Relaxed structures from a DFT study of the Au adatom on Al/Au-terminated P21/m AuAl(10-1)

They can include metastable forms and reference structures, such as a clean host or a free molecule. Learned potentials proposed many of the starting structures, and made any amorphous part.

A slab (Al36Au41), relaxed in r2SCAN with the first 32 atoms held:
77
Lattice="6.8401 -8.79 0 6.8401 8.79 0 0 0 25" pbc="T T F"
Al 5.985 -4.92 6.5
Al 9.405 -4.92 6.5
Al 5.985 3.87 6.5
Al 9.405 3.87 6.5
Au 5.985 -7.494 6.945
Au 4.275 -3.016 6.887
Au 7.695 -3.016 6.887
Au 11.115 -3.016 6.887
Au 2.565 1.296 6.945
Au 5.985 1.296 6.945
Au 9.405 1.296 6.945
Au 7.695 5.774 6.887
Au 7.695 -5.652 8.509
Au 4.275 3.138 8.509
Au 7.695 3.138 8.509
Au 11.115 3.138 8.509
Au 2.565 -1.34 8.568
Au 5.985 -1.34 8.568
Au 9.405 -1.34 8.568
Au 5.985 7.45 8.568
Al 0.855 0.564 8.954
Al 4.275 0.564 8.954
Al 7.695 0.564 8.954
Al 11.115 0.564 8.954
Al 4.275 -3.246 9.551
Al 7.695 -3.246 9.551
Al 11.115 -3.246 9.551
Al 7.695 5.544 9.551
Al 5.985 -5.518 10.473
Al 2.565 3.272 10.473
Al 5.985 3.272 10.473
Al 9.405 3.272 10.473
Al 2.552 -0.595 11.084
Al 6.009 -0.553 11.107
Al 9.38 -0.553 11.106
Al 12.838 -0.594 11.084
Au 7.695 -7.427 11.377
Au 4.253 1.347 11.384
Au 11.135 1.348 11.383
Au 7.695 1.385 11.396
Au 2.574 -3.165 11.533
Au 6.014 -3.097 11.524
Au 9.374 -3.097 11.523
Au 5.976 5.626 11.531
Au 6.005 -5.746 13.114
Au 4.296 -1.271 13.129
Au 11.092 -1.272 13.126
Au 2.542 3.044 13.114
Au 7.695 7.424 13.115
Au 5.887 2.964 13.161
Au 9.502 2.964 13.161
Au 7.69 -1.185 13.329
Al 4.308 -3.862 13.499
Al 7.694 -3.852 13.485
Al 7.694 4.779 13.456
Al 4.24 4.928 13.498
Al 0.851 1.074 13.984
Al 4.11 1.143 14.054
Al 11.276 1.14 14.054
Al 7.695 1.274 14.07
Al 2.555 -1.214 15.216
Al 5.992 7.574 15.215
Al 5.838 -1.179 15.34
Al 9.547 -1.18 15.335
Al 5.966 3.562 15.736
Al 9.416 3.56 15.736
Al 6.002 -5.008 15.762
Al 9.386 -5.01 15.76
Au 7.695 5.592 15.828
Au 4.158 -3.196 15.928
Au 7.694 -3.032 15.862
Au 4.384 5.596 15.928
Au 6.216 -7.535 16.011
Au 2.324 1.255 16.012
Au 5.084 1.088 16.348
Au 10.292 1.088 16.345
Au 7.688 1.828 16.536

A slab (Al36Au41), relaxed in r2SCAN with the first 32 atoms held:
77
Lattice="6.8401 -8.79 0 6.8401 8.79 0 0 0 25" pbc="T T F"
Al 5.985 -4.92 6.5
Al 9.405 -4.92 6.5
Al 5.985 3.87 6.5
Al 9.405 3.87 6.5
Au 5.985 -7.494 6.945
Au 4.275 -3.016 6.887
Au 7.695 -3.016 6.887
Au 11.115 -3.016 6.887
Au 2.565 1.296 6.945
Au 5.985 1.296 6.945
Au 9.405 1.296 6.945
Au 7.695 5.774 6.887
Au 7.695 -5.652 8.509
Au 4.275 3.138 8.509
Au 7.695 3.138 8.509
Au 11.115 3.138 8.509
Au 2.565 -1.34 8.568
Au 5.985 -1.34 8.568
Au 9.405 -1.34 8.568
Au 5.985 7.45 8.568
Al 0.855 0.564 8.954
Al 4.275 0.564 8.954
Al 7.695 0.564 8.954
Al 11.115 0.564 8.954
Al 4.275 -3.246 9.551
Al 7.695 -3.246 9.551
Al 11.115 -3.246 9.551
Al 7.695 5.544 9.551
Al 5.985 -5.518 10.473
Al 2.565 3.272 10.473
Al 5.985 3.272 10.473
Al 9.405 3.272 10.473
Al 2.546 -0.563 11.084
Al 6.004 -0.563 11.084
Al 9.403 -0.553 11.066
Al 12.827 -0.553 11.065
Au 7.692 -7.407 11.403
Au 4.275 1.321 11.432
Au 11.115 1.346 11.429
Au 7.699 1.383 11.403
Au 2.573 -3.12 11.512
Au 5.978 -3.12 11.512
Au 9.415 -3.128 11.495
Au 5.976 5.661 11.494
Au 5.924 -5.744 13.127
Au 4.275 -1.252 13.144
Au 7.754 -1.31 13.097
Au 11.117 -1.263 13.106
Au 2.616 3.012 13.13
Au 5.935 3.011 13.13
Au 9.466 3.046 13.127
Au 7.635 7.48 13.095
Al 7.699 -3.936 13.456
Al 4.276 4.935 13.49
Al 7.691 4.854 13.456
Al 4.275 -3.817 13.559
Al 7.653 -7.663 14.018
Al 7.737 1.129 14.018
Al 4.276 1.141 14.207
Al 11.115 1.134 14.173
Al 2.477 -1.22 15.14
Al 6.071 -1.221 15.14
Al 9.462 -1.147 15.238
Al 12.771 -1.147 15.238
Al 6.053 -4.979 15.765
Al 9.437 -5.014 15.755
Au 7.787 -3.075 15.839
Al 5.956 3.775 15.754
Al 9.338 3.81 15.764
Au 7.605 5.714 15.84
Au 11.117 -3.087 15.902
Au 6.061 -7.489 15.955
Au 4.275 -3.197 16.018
Au 2.383 1.314 15.969
Au 6.168 1.312 15.972
Au 9.33 1.3 15.956
Au 4.274 -0.544 16.822

A slab (Al36Au41), relaxed in r2SCAN with the first 32 atoms held:
77
Lattice="6.8401 -8.79 0 6.8401 8.79 0 0 0 25" pbc="T T F"
Al 5.985 -4.92 6.5
Al 9.405 -4.92 6.5
Al 5.985 3.87 6.5
Al 9.405 3.87 6.5
Au 5.985 -7.494 6.945
Au 4.275 -3.016 6.887
Au 7.695 -3.016 6.887
Au 11.115 -3.016 6.887
Au 2.565 1.296 6.945
Au 5.985 1.296 6.945
Au 9.405 1.296 6.945
Au 7.695 5.774 6.887
Au 7.695 -5.652 8.509
Au 4.275 3.138 8.509
Au 7.695 3.138 8.509
Au 11.115 3.138 8.509
Au 2.565 -1.34 8.568
Au 5.985 -1.34 8.568
Au 9.405 -1.34 8.568
Au 5.985 7.45 8.568
Al 0.855 0.564 8.954
Al 4.275 0.564 8.954
Al 7.695 0.564 8.954
Al 11.115 0.564 8.954
Al 4.275 -3.246 9.551
Al 7.695 -3.246 9.551
Al 11.115 -3.246 9.551
Al 7.695 5.544 9.551
Al 5.985 -5.518 10.473
Al 2.565 3.272 10.473
Al 5.985 3.272 10.473
Al 9.405 3.272 10.473
Al 2.588 -0.578 11.117
Al 5.956 -0.588 11.112
Al 9.408 -0.551 11.071
Al 12.825 -0.564 11.059
Au 7.713 -7.46 11.43
Au 4.291 1.342 11.419
Au 7.667 1.371 11.363
Au 11.143 1.383 11.38
Au 2.57 -3.111 11.542
Au 5.94 -3.126 11.52
Au 9.431 -3.142 11.506
Au 5.978 5.667 11.515
Au 9.375 3.076 13.043
Au 5.968 -5.722 13.126
Au 7.696 -1.308 13.07
Au 11.091 -1.248 13.087
Au 6.04 3.07 13.115
Au 2.606 2.921 13.187
Au 7.597 7.586 13.161
Au 4.213 -1.259 13.294
Al 7.758 -3.909 13.406
Al 4.242 -3.877 13.523
Al 4.293 4.894 13.479
Al 7.71 5.027 13.566
Al 7.698 1.105 13.96
Al 10.995 1.185 14.009
Al 7.599 -7.534 14.13
Al 4.4 1.185 14.131
Al 6.176 -1.155 15.242
Al 9.49 -0.928 15.247
Al 2.275 -1.74 15.26
Al 12.702 -1 15.282
Al 9.582 -5.108 15.705
Al 6.381 -4.812 15.715
Al 6.116 3.961 15.741
Au 8.112 -2.998 15.795
Au 11.15 -2.991 15.828
Au 4.471 -3.006 15.884
Au 9.249 1.563 15.87
Au 8.61 4.533 15.88
Au 5.62 -7.192 16.033
Au 6.229 1.361 15.982
Au 1.137 0.15 16.376
Au 3.498 1.466 16.486
Al 10.772 3.4 16.714

A slab (Al36Au41), relaxed in r2SCAN with the first 32 atoms held:
77
Lattice="6.8401 -8.79 0 6.8401 8.79 0 0 0 25" pbc="T T F"
Al 5.985 -4.92 6.5
Al 9.405 -4.92 6.5
Al 5.985 3.87 6.5
Al 9.405 3.87 6.5
Au 5.985 -7.494 6.945
Au 4.275 -3.016 6.887
Au 7.695 -3.016 6.887
Au 11.115 -3.016 6.887
Au 2.565 1.296 6.945
Au 5.985 1.296 6.945
Au 9.405 1.296 6.945
Au 7.695 5.774 6.887
Au 7.695 -5.652 8.509
Au 4.275 3.138 8.509
Au 7.695 3.138 8.509
Au 11.115 3.138 8.509
Au 2.565 -1.34 8.568
Au 5.985 -1.34 8.568
Au 9.405 -1.34 8.568
Au 5.985 7.45 8.568
Al 0.855 0.564 8.954
Al 4.275 0.564 8.954
Al 7.695 0.564 8.954
Al 11.115 0.564 8.954
Al 4.275 -3.246 9.551
Al 7.695 -3.246 9.551
Al 11.115 -3.246 9.551
Al 7.695 5.544 9.551
Al 5.985 -5.518 10.473
Al 2.565 3.272 10.473
Al 5.985 3.272 10.473
Al 9.405 3.272 10.473
Al 2.554 -0.586 11.105
Al 5.985 -0.563 11.07
Al 9.418 -0.586 11.105
Al 12.825 -0.54 11.066
Au 7.71 -7.429 11.405
Au 4.263 1.368 11.377
Au 7.707 1.368 11.377
Au 11.101 1.362 11.404
Au 2.541 -3.137 11.537
Au 5.985 -3.149 11.503
Au 9.43 -3.137 11.537
Au 5.985 5.69 11.514
Au 4.3 -1.307 13.101
Au 7.67 -1.305 13.099
Au 2.608 3.003 13.148
Au 9.36 3.002 13.148
Au 5.986 3.057 13.107
Au 5.987 -5.828 13.171
Au 11.212 -1.225 13.206
Au 7.6 7.565 13.204
Al 4.271 -3.925 13.45
Al 7.7 -3.923 13.45
Al 4.282 4.931 13.506
Al 7.688 4.932 13.508
Al 4.362 1.121 14.012
Al 7.607 1.121 14.013
Al 0.945 1.196 14.109
Al 11.026 1.198 14.108
Al 5.986 -1.222 15.224
Al 2.538 -1.118 15.175
Al 9.432 -1.116 15.172
Al 5.986 7.375 15.366
Al 5.987 -4.9 15.701
Al 5.984 3.84 15.743
Al 9.282 -5.215 15.767
Au 4.153 -3.062 15.822
Au 7.819 -3.061 15.823
Al 9.528 3.575 15.765
Au 10.906 -3.195 15.925
Au 7.903 5.593 15.928
Au 5.984 1.274 16
Au 3.146 1.148 16.199
Au 8.823 1.148 16.201
Au 7.347 -6.932 16.494
Au 11.463 1.861 16.493

A slab (Al36Au41), relaxed in r2SCAN with the first 32 atoms held:
77
Lattice="6.8401 -8.79 0 6.8401 8.79 0 0 0 25" pbc="T T F"
Al 5.985 -4.92 6.5
Al 9.405 -4.92 6.5
Al 5.985 3.87 6.5
Al 9.405 3.87 6.5
Au 5.985 -7.494 6.945
Au 4.275 -3.016 6.887
Au 7.695 -3.016 6.887
Au 11.115 -3.016 6.887
Au 2.565 1.296 6.945
Au 5.985 1.296 6.945
Au 9.405 1.296 6.945
Au 7.695 5.774 6.887
Au 7.695 -5.652 8.509
Au 4.275 3.138 8.509
Au 7.695 3.138 8.509
Au 11.115 3.138 8.509
Au 2.565 -1.34 8.568
Au 5.985 -1.34 8.568
Au 9.405 -1.34 8.568
Au 5.985 7.45 8.568
Al 0.855 0.564 8.954
Al 4.275 0.564 8.954
Al 7.695 0.564 8.954
Al 11.115 0.564 8.954
Al 4.275 -3.246 9.551
Al 7.695 -3.246 9.551
Al 11.115 -3.246 9.551
Al 7.695 5.544 9.551
Al 5.985 -5.518 10.473
Al 2.565 3.272 10.473
Al 5.985 3.272 10.473
Al 9.405 3.272 10.473
Al 2.59 -0.552 11.107
Al 5.96 -0.552 11.106
Al 9.419 -0.594 11.085
Al 12.812 -0.594 11.084
Au 7.675 -7.442 11.383
Au 7.716 1.348 11.383
Au 4.275 1.386 11.397
Au 11.116 1.364 11.377
Au 9.396 -3.164 11.532
Au 2.596 -3.096 11.523
Au 5.955 -3.096 11.523
Au 5.995 5.626 11.531
Au 5.966 -5.744 13.114
Au 11.116 -1.364 13.116
Au 7.672 -1.269 13.127
Au 9.426 3.046 13.115
Au 7.718 7.521 13.126
Au 2.466 2.966 13.16
Au 6.084 2.966 13.16
Au 4.276 -1.183 13.331
Al 4.276 -3.851 13.484
Al 7.662 -3.858 13.498
Al 4.276 4.779 13.454
Al 7.729 4.931 13.498
Al 11.117 1.077 13.984
Al 7.533 -7.646 14.055
Al 7.859 1.144 14.055
Al 4.276 1.278 14.07
Al 9.414 -1.212 15.215
Al 5.98 7.58 15.216
Al 2.42 -1.173 15.339
Al 6.13 -1.174 15.34
Al 9.391 -5.222 15.736
Al 6.003 3.567 15.735
Al 5.967 -5.005 15.761
Au 11.118 -3.193 15.824
Al 9.424 3.784 15.761
Au 7.807 -3.19 15.927
Au 4.274 -3.028 15.86
Au 7.586 5.601 15.927
Au 9.644 1.258 16.013
Au 12.589 1.26 16.012
Au 1.672 1.097 16.348
Au 6.881 1.095 16.348
Au 4.277 1.835 16.536
